Relaxed structures from a DFT study of the As vacancy at the As core of the 30° Shockley partial in GaAs (F-43m)

They can include metastable forms and reference structures, such as a clean host or a free molecule. Learned potentials proposed many of the starting structures, and made any amorphous part.

The defect in the dipole's cell (As287Ga288), relaxed in r2SCAN:
575
Lattice="21.4436 -19.6645 0.9696 20.3312 19.6645 -0.8532 0 0 16.0337" pbc="T T T"
As 12.495 9.385 -0.364
Ga 28.731 10.27 -0.294
As 17.18 6.114 -0.188
As 24.153 6.132 -0.154
Ga 19.502 6.932 -0.156
Ga 26.459 6.958 -0.208
As 19.488 9.388 -0.167
As 26.437 9.414 -0.211
Ga 14.826 10.2 -0.237
Ga 21.807 10.21 -0.161
As 14.857 12.665 -0.207
Ga 24.134 13.491 -0.156
Ga 24.213 3.677 -0.1
As 21.82 12.665 -0.124
Ga 17.188 13.48 -0.134
As 24.173 15.941 -0.075
As 17.256 15.939 -0.044
Ga 19.588 16.773 -0.016
As 12.792 -0.477 0.078
Ga 26.863 -2.86 0.235
Ga 12.972 -2.903 0.291
Ga 10.707 -6.132 0.414
As 10.685 -3.696 0.388
As 31.645 -3.591 0.395
Ga 31.627 -6.076 0.495
As 8.409 -6.955 0.596
Ga 6.149 -2.887 0.708
Ga 34.001 -2.812 0.862
As 6.125 -0.438 1.039
Ga 3.889 0.438 0.99
As 41.224 -0.426 1.111
Ga 38.934 0.408 1.169
As 4.218 2.878 1.221
As 34.163 -0.369 1.286
Ga 6.594 3.645 1.312
As 6.645 6.114 1.378
Ga 34.486 3.752 1.504
As 34.525 6.195 1.533
Ga 8.993 6.898 1.552
Ga 11.331 10.238 1.614
As 9.369 -0.525 1.691
As 11.412 2.776 1.701
As 32.188 2.997 1.675
As 13.681 6.113 1.72
Ga 29.908 7.018 1.668
As 29.891 9.46 1.686
Ga 13.715 3.65 1.799
Ga 27.677 3.688 1.848
As 27.622 6.147 1.787
Ga 16.006 6.932 1.802
As 16 9.393 1.782
As 22.962 9.391 1.841
Ga 18.325 10.207 1.835
Ga 25.272 10.214 1.804
As 25.271 12.664 1.836
As 18.412 2.849 1.9
As 25.379 2.859 1.907
Ga 20.727 3.664 1.914
As 20.671 6.119 1.857
Ga 22.985 6.937 1.85
As 18.346 12.666 1.873
Ga 20.668 13.486 1.89
As 23.215 -0.42 2.041
As 30.043 -0.41 1.954
Ga 18.521 0.397 2.04
Ga 25.516 0.404 2.005
As 20.723 15.944 1.979
Ga 23.044 16.777 1.959
As 16.211 -0.421 2.061
Ga 11.58 0.322 2.054
As 18.729 -16.792 2.212
Ga 21.042 -15.96 2.181
As 21.044 -3.686 2.179
Ga 16.395 -2.868 2.199
Ga 23.356 -2.872 2.186
As 21.109 -13.505 2.255
Ga 16.499 -12.667 2.31
Ga 23.431 -12.687 2.268
As 16.504 -10.218 2.327
As 23.455 -10.23 2.29
Ga 18.814 -9.406 2.287
Ga 25.782 -9.422 2.336
As 18.793 -6.954 2.263
As 25.773 -6.963 2.305
Ga 14.153 -6.147 2.337
Ga 21.104 -6.139 2.252
As 14.112 -3.705 2.293
As 28.056 -3.683 2.282
Ga 30.376 -2.824 2.32
Ga 11.863 -9.378 2.438
As 11.837 -6.923 2.438
Ga 28.099 -6.142 2.377
Ga 9.523 -2.837 2.391
Ga 32.169 0.656 2.38
As 30.454 -10.281 2.481
As 32.796 -6.946 2.534
Ga 7.242 -6.171 2.621
As 7.261 -3.738 2.683
Ga 35.137 -6.159 2.755
As 35.193 -3.697 2.845
Ga 37.548 -2.895 2.938
As 2.823 -0.422 3.007
Ga 7.547 0.404 2.96
Ga 0.541 0.419 3.053
As 37.789 -0.439 3.156
Ga 35.506 0.366 3.252
As 7.778 2.841 3.331
As 35.614 2.857 3.46
Ga 33.373 7.012 3.549
Ga 10.159 3.583 3.616
As 10.165 6.068 3.601
As 12.497 9.4 3.649
Ga 31.082 3.855 3.688
As 31.047 6.271 3.676
Ga 12.492 6.923 3.698
Ga 28.737 10.238 3.717
As 14.916 2.842 3.84
As 28.839 2.865 3.84
As 17.184 6.118 3.823
Ga 26.461 6.954 3.798
As 19.488 9.39 3.842
As 26.432 9.405 3.796
Ga 14.828 10.214 3.774
Ga 21.806 10.208 3.849
As 14.851 12.679 3.805
As 21.907 2.851 3.927
Ga 17.238 3.662 3.89
Ga 24.211 3.67 3.905
As 24.155 6.126 3.851
Ga 19.504 6.933 3.855
As 21.818 12.666 3.886
Ga 17.183 13.485 3.88
Ga 24.132 13.488 3.858
As 24.178 15.946 3.942
As 19.742 -0.419 4.036
Ga 22.041 0.399 4.028
Ga 28.912 0.382 3.977
As 17.24 15.943 3.977
Ga 19.57 16.773 3.998
As 26.627 -0.423 4.053
Ga 15.023 0.392 4.059
As 22.181 -16.784 4.183
Ga 17.576 -15.965 4.231
Ga 24.512 -15.953 4.199
As 17.577 -3.69 4.196
As 24.535 -3.694 4.213
Ga 19.876 -2.871 4.172
Ga 26.853 -2.869 4.25
As 12.703 -0.44 4.151
As 17.641 -13.508 4.297
As 24.587 -13.499 4.277
Ga 19.952 -12.686 4.266
Ga 26.925 -12.698 4.34
As 19.97 -10.229 4.288
Ga 15.35 -9.41 4.341
Ga 22.287 -9.413 4.289
As 15.328 -6.966 4.321
As 22.272 -6.958 4.265
Ga 17.631 -6.142 4.265
Ga 24.593 -6.149 4.293
Ga 12.924 -2.88 4.281
As 13.039 -10.213 4.41
As 26.957 -10.234 4.353
As 29.304 -6.943 4.407
As 31.663 -3.588 4.4
Ga 29.293 -9.421 4.459
Ga 10.669 -6.106 4.462
Ga 31.634 -6.074 4.5
As 10.614 -3.638 4.454
As 8.388 -6.983 4.603
Ga 6.164 -2.903 4.731
Ga 34.043 -2.848 4.856
As 6.349 -0.44 4.926
Ga 32.253 0.653 4.865
Ga 4.056 0.424 4.987
As 41.151 -0.426 5.149
Ga 38.863 0.412 5.215
As 4.238 2.882 5.224
As 34.378 -0.432 5.282
Ga 6.588 3.696 5.303
As 6.644 6.15 5.391
Ga 34.506 3.76 5.48
As 34.53 6.202 5.534
As 32.224 2.98 5.639
Ga 8.991 6.926 5.566
Ga 11.333 10.251 5.627
As 11.377 2.779 5.716
As 13.674 6.106 5.733
Ga 29.901 7.012 5.709
As 29.89 9.448 5.711
Ga 13.714 3.639 5.81
Ga 27.666 3.686 5.827
As 27.614 6.142 5.797
Ga 16.004 6.929 5.811
As 15.997 9.39 5.789
As 22.96 9.388 5.849
Ga 18.323 10.203 5.844
Ga 25.27 10.201 5.813
As 30.24 -0.352 5.948
As 18.432 2.852 5.909
As 25.37 2.856 5.917
Ga 20.741 3.667 5.923
As 20.677 6.121 5.865
Ga 22.989 6.934 5.856
As 18.345 12.662 5.88
As 25.261 12.651 5.851
Ga 20.665 13.484 5.899
As 16.295 -0.426 6.03
Ga 18.584 0.4 6.025
Ga 25.476 0.401 6.041
As 20.719 15.941 5.983
Ga 23.034 16.78 5.963
As 23.185 -0.425 6.062
As 18.713 -16.788 6.226
Ga 21.029 -15.956 6.194
As 21.046 -3.689 6.19
Ga 16.411 -2.877 6.189
Ga 23.355 -2.876 6.197
Ga 11.619 0.367 6.233
As 21.103 -13.501 6.266
Ga 16.505 -12.67 6.315
Ga 23.425 -12.678 6.279
As 16.508 -10.224 6.336
As 23.455 -10.222 6.3
Ga 18.816 -9.408 6.296
Ga 25.784 -9.413 6.346
As 18.794 -6.956 6.272
As 25.781 -6.952 6.313
Ga 14.164 -6.165 6.327
Ga 21.104 -6.143 6.261
As 14.123 -3.717 6.252
As 28.079 -3.664 6.287
Ga 30.404 -2.787 6.319
Ga 11.877 -9.434 6.427
As 11.864 -6.997 6.407
Ga 28.111 -6.129 6.384
As 30.455 -10.262 6.495
As 32.795 -6.936 6.547
Ga 7.234 -6.206 6.634
Ga 9.531 -3.001 6.59
As 7.231 -3.769 6.722
Ga 35.135 -6.151 6.777
As 35.181 -3.69 6.882
Ga 37.532 -2.88 6.962
As 2.853 -0.417 6.958
Ga 0.572 0.421 7.021
Ga 7.335 0.431 7.016
As 9.511 -0.613 7.25
As 37.708 -0.419 7.217
Ga 35.41 0.445 7.343
As 7.755 2.852 7.318
As 35.595 2.906 7.481
Ga 10.155 3.589 7.647
As 10.156 6.072 7.611
Ga 33.371 6.997 7.562
Ga 31.082 3.734 7.677
As 31.067 6.187 7.679
Ga 12.489 6.924 7.71
As 12.496 9.4 7.658
Ga 28.726 10.232 7.729
As 14.942 2.843 7.845
As 28.809 2.887 7.84
As 17.192 6.127 7.83
Ga 26.455 6.941 7.811
As 26.428 9.393 7.807
Ga 14.83 10.209 7.784
As 14.86 12.672 7.813
Ga 28.995 0.44 7.912
As 21.907 2.85 7.942
Ga 17.252 3.674 7.894
Ga 24.212 3.67 7.918
As 24.148 6.124 7.864
Ga 19.511 6.938 7.864
As 19.489 9.393 7.852
Ga 21.806 10.207 7.859
As 21.811 12.663 7.897
Ga 17.192 13.484 7.887
Ga 24.123 13.479 7.87
As 26.694 -0.411 8.03
Ga 15.212 0.401 8.043
As 17.258 15.942 7.978
As 24.147 15.934 7.95
Ga 19.591 16.775 8.009
As 12.969 -0.469 8.115
As 19.725 -0.419 8.064
Ga 22.024 0.396 8.053
As 22.185 -16.783 8.184
Ga 24.514 -15.952 8.198
As 17.576 -3.693 8.2
As 24.543 -3.687 8.222
Ga 19.875 -2.871 8.179
Ga 17.576 -15.96 8.25
As 17.639 -13.503 8.311
As 24.587 -13.497 8.281
Ga 19.951 -12.684 8.279
As 19.972 -10.227 8.299
Ga 15.344 -9.421 8.347
Ga 22.289 -9.411 8.301
As 15.325 -6.975 8.325
As 22.276 -6.955 8.275
Ga 17.628 -6.146 8.274
Ga 24.598 -6.145 8.302
Ga 12.999 -2.929 8.271
Ga 26.863 -2.861 8.251
Ga 26.922 -12.688 8.354
As 13.031 -10.221 8.432
As 26.954 -10.227 8.368
As 29.299 -6.941 8.421
As 31.646 -3.589 8.413
Ga 29.291 -9.418 8.474
Ga 10.739 -6.302 8.462
Ga 31.628 -6.073 8.514
As 10.765 -3.896 8.451
As 8.398 -7.001 8.612
Ga 6.115 -2.906 8.753
Ga 34.002 -2.811 8.88
As 6.148 -0.435 8.953
Ga 3.912 0.442 9.017
As 41.228 -0.425 9.147
Ga 38.937 0.409 9.197
As 4.218 2.886 9.234
As 34.162 -0.367 9.304
Ga 6.581 3.684 9.306
As 6.638 6.14 9.402
Ga 34.486 3.753 9.523
As 34.523 6.195 9.554
Ga 8.99 6.909 9.586
Ga 11.331 10.241 9.638
As 11.422 2.789 9.712
As 32.187 2.997 9.694
As 13.686 6.117 9.738
Ga 29.906 7.008 9.691
As 29.892 9.448 9.713
As 9.601 -0.632 9.776
Ga 13.733 3.656 9.81
As 27.62 6.141 9.809
Ga 16.011 6.936 9.82
As 16.002 9.396 9.802
Ga 25.275 10.211 9.821
As 18.423 2.851 9.924
As 25.378 2.857 9.927
Ga 20.735 3.668 9.935
Ga 27.676 3.684 9.868
As 20.676 6.122 9.877
Ga 22.989 6.939 9.869
As 22.964 9.393 9.86
Ga 18.327 10.21 9.855
As 18.349 12.669 9.894
As 25.275 12.662 9.856
Ga 20.671 13.488 9.915
As 30.041 -0.409 9.971
Ga 25.515 0.402 10.024
As 20.729 15.946 10.005
Ga 23.052 16.778 9.991
As 16.286 -0.428 10.098
As 23.213 -0.42 10.061
Ga 11.794 0.368 10.065
Ga 18.575 0.401 10.069
As 18.727 -16.79 10.233
Ga 21.04 -15.959 10.203
As 21.045 -3.686 10.199
Ga 16.431 -2.879 10.203
Ga 23.357 -2.873 10.204
As 21.107 -13.504 10.276
Ga 16.498 -12.669 10.329
Ga 23.429 -12.686 10.29
As 16.504 -10.221 10.347
As 23.453 -10.229 10.312
Ga 18.813 -9.407 10.305
As 18.794 -6.955 10.281
As 25.772 -6.961 10.327
Ga 14.174 -6.178 10.339
Ga 21.105 -6.14 10.269
As 14.156 -3.736 10.265
As 28.054 -3.682 10.301
Ga 30.374 -2.823 10.338
Ga 25.78 -9.42 10.362
Ga 28.098 -6.14 10.397
Ga 9.592 -3.023 10.396
Ga 32.167 0.656 10.398
As 30.454 -10.273 10.507
Ga 11.882 -9.438 10.47
As 11.875 -7.002 10.483
As 32.796 -6.943 10.554
Ga 7.249 -6.185 10.635
As 7.274 -3.745 10.698
Ga 35.137 -6.158 10.776
Ga 7.536 0.407 10.817
As 35.192 -3.697 10.864
Ga 37.547 -2.895 10.959
As 2.866 -0.423 11.038
Ga 0.571 0.417 11.083
As 37.785 -0.44 11.177
Ga 35.503 0.367 11.272
As 7.801 2.823 11.29
As 35.613 2.857 11.48
As 10.166 6.032 11.618
Ga 33.377 7.004 11.579
Ga 10.183 3.531 11.677
Ga 31.082 3.854 11.708
As 31.049 6.269 11.698
Ga 12.485 6.903 11.722
As 12.494 9.385 11.668
Ga 28.74 10.253 11.74
As 17.182 6.115 11.84
Ga 26.464 6.962 11.819
As 26.439 9.416 11.816
Ga 14.823 10.205 11.795
As 14.849 12.672 11.824
As 14.909 2.829 11.857
As 21.911 2.854 11.949
As 28.839 2.864 11.86
Ga 17.232 3.66 11.91
Ga 24.214 3.675 11.925
As 24.159 6.132 11.871
Ga 19.505 6.935 11.875
As 19.493 9.392 11.861
Ga 21.812 10.215 11.87
As 21.834 12.673 11.907
Ga 17.181 13.481 11.9
Ga 24.152 13.499 11.883
Ga 28.911 0.382 11.996
As 17.24 15.939 11.996
As 24.216 15.957 11.962
Ga 19.569 16.77 12.018
As 19.753 -0.418 12.077
As 26.625 -0.422 12.072
Ga 15.068 0.386 12.075
Ga 22.049 0.401 12.057
As 22.188 -16.784 12.202
Ga 24.519 -15.958 12.216
As 17.579 -3.691 12.221
As 24.533 -3.693 12.235
Ga 12.974 -2.912 12.229
Ga 19.878 -2.87 12.194
As 12.772 -0.472 12.154
Ga 17.575 -15.964 12.252
As 17.639 -13.505 12.318
As 24.589 -13.503 12.298
Ga 19.95 -12.684 12.286
As 19.968 -10.227 12.308
Ga 22.285 -9.412 12.309
As 15.331 -6.963 12.346
As 22.269 -6.957 12.285
Ga 17.633 -6.142 12.286
Ga 24.59 -6.147 12.314
Ga 26.851 -2.868 12.269
Ga 26.928 -12.707 12.374
As 26.957 -10.24 12.38
Ga 15.351 -9.408 12.363
As 29.302 -6.943 12.427
As 31.661 -3.589 12.417
As 13.047 -10.225 12.454
Ga 29.291 -9.419 12.483
Ga 10.696 -6.134 12.476
Ga 31.632 -6.074 12.519
As 10.681 -3.675 12.46
As 8.403 -6.961 12.626
Ga 6.216 -2.901 12.779
Ga 34.04 -2.849 12.873
As 6.51 -0.445 12.931
Ga 32.251 0.651 12.882
Ga 4.145 0.41 13.012
As 41.154 -0.428 13.162
Ga 38.866 0.413 13.23
As 4.258 2.868 13.239
As 34.374 -0.434 13.299
Ga 6.619 3.627 13.31
As 6.661 6.101 13.409
Ga 34.507 3.758 13.502
As 34.533 6.2 13.562
Ga 9 6.905 13.58
Ga 11.33 10.241 13.642
As 11.291 2.518 13.729
As 32.225 2.978 13.657
As 13.637 6.024 13.746
Ga 29.903 7.023 13.727
As 29.893 9.461 13.731
Ga 13.624 3.519 13.824
Ga 27.668 3.691 13.846
As 27.618 6.149 13.816
Ga 15.971 6.886 13.827
As 15.983 9.36 13.806
Ga 25.303 10.258 13.831
As 18.428 2.854 13.929
As 25.373 2.859 13.935
Ga 20.74 3.674 13.941
As 20.686 6.131 13.883
Ga 23.001 6.956 13.874
As 22.987 9.417 13.867
Ga 18.312 10.188 13.86
As 18.343 12.651 13.896
As 25.334 12.726 13.867
Ga 20.665 13.479 13.915
As 30.239 -0.353 13.965
As 20.726 15.938 13.997
Ga 23.047 16.773 13.978
As 16.273 -0.428 14.072
As 23.188 -0.422 14.088
Ga 11.271 -0.115 14.135
Ga 18.567 0.402 14.056
Ga 25.479 0.403 14.062
As 18.716 -16.788 14.243
Ga 21.033 -15.957 14.212
As 21.04 -3.687 14.215
Ga 16.394 -2.879 14.209
Ga 23.351 -2.874 14.218
As 21.104 -13.502 14.283
Ga 16.504 -12.664 14.336
Ga 23.425 -12.68 14.297
As 23.454 -10.224 14.318
Ga 18.814 -9.403 14.317
As 18.79 -6.952 14.297
As 25.78 -6.954 14.332
Ga 14.164 -6.138 14.347
Ga 21.101 -6.14 14.282
As 14.103 -3.694 14.28
As 28.078 -3.664 14.305
Ga 30.403 -2.788 14.336
As 16.506 -10.216 14.361
Ga 25.783 -9.415 14.367
As 11.865 -6.965 14.449
Ga 28.109 -6.128 14.403
As 30.455 -10.278 14.51
Ga 11.876 -9.408 14.46
Ga 9.776 -2.434 14.46
As 32.792 -6.944 14.564
Ga 7.321 -6.054 14.656
As 7.452 -3.566 14.737
Ga 35.131 -6.156 14.793
As 35.178 -3.694 14.898
Ga 37.528 -2.883 14.977
As 2.874 -0.423 14.954
Ga 0.586 0.42 15.022
As 37.704 -0.421 15.227
Ga 7.332 0.398 15.167
Ga 35.408 0.443 15.358
As 7.809 2.802 15.352
As 35.597 2.902 15.499
Ga 10.208 3.542 15.644
As 10.163 6.036 15.614
Ga 33.369 7.01 15.583
Ga 31.083 3.737 15.693
As 31.068 6.191 15.695
Ga 12.486 6.905 15.717
Ga 28.998 0.442 15.93
As 14.906 2.826 15.859
As 28.812 2.889 15.857
Ga 17.225 3.659 15.906
As 26.698 -0.41 16.048
Ga 15.065 0.381 16.037
As 21.907 2.854 15.958
As 19.713 -0.417 16.089
Ga 22.015 0.399 16.074
As 22.196 -16.784 16.198
Ga 24.528 -15.958 16.215
As 17.556 -3.684 16.229
As 24.544 -3.687 16.239
Ga 19.859 -2.869 16.201
Ga 17.577 -15.959 16.265
As 17.64 -13.502 16.328
As 24.592 -13.503 16.294
Ga 19.951 -12.683 16.295
As 19.972 -10.227 16.316
Ga 22.289 -9.41 16.317
As 22.276 -6.955 16.292
Ga 17.618 -6.137 16.297
Ga 24.597 -6.143 16.318
Ga 26.932 -12.712 16.365
As 26.958 -10.244 16.38
Ga 15.339 -9.401 16.37
As 15.312 -6.952 16.354
As 29.299 -6.946 16.435
As 13.027 -10.204 16.458
Ga 29.291 -9.424 16.486
